Relaxed crystal structures

ScAl (Cmcm), relaxed in r2SCAN:
{"group": "Cmcm", "cell": {"a": 3.351, "b": 11.076, "c": 4.335}, "sites": [["Sc", "4c", 0, 0.1607, 0.25], ["Al", "4c", 0, 0.4313, 0.25]]}

VAl (P4/mmm), relaxed in r2SCAN:
{"group": "P4/mmm", "cell": {"a": 2.755, "c": 3.886}, "sites": [["V", "1a", 0, 0, 0], ["Al", "1d", 0.5, 0.5, 0.5]]}

VAl (P4/mmm), no spin, relaxed in r2SCAN:
{"group": "P4/mmm", "cell": {"a": 2.65, "c": 4.002}, "sites": [["V", "1a", 0, 0, 0], ["Al", "1d", 0.5, 0.5, 0.5]]}

ZrAl (P63/mmc), relaxed in r2SCAN:
{"group": "P6_3/mmc", "cell": {"a": 5.403, "c": 30.192}, "sites": [["Zr", "4f", "1/3", "2/3", 0.2032], ["Zr", "4f", "1/3", "2/3", 0.1171], ["Zr", "4f", "1/3", "2/3", 0.017], ["Zr", "4f", "1/3", "2/3", 0.6614], ["Zr", "4e", 0, 0, 0.1602], ["Al", "6h", 0.8335, 0.667, 0.25], ["Al", "12k", 0.831, 0.662, 0.0729], ["Al", "2a", 0, 0, 0]]}

ZrAl (Pbam), relaxed in r2SCAN:
{"group": "Pbam", "cell": {"a": 5.191, "b": 10.169, "c": 2.92}, "sites": [["Zr", "4g", 0.153, 0.1435, 0], ["Al", "4h", 0.1594, 0.3998, 0.5]]}
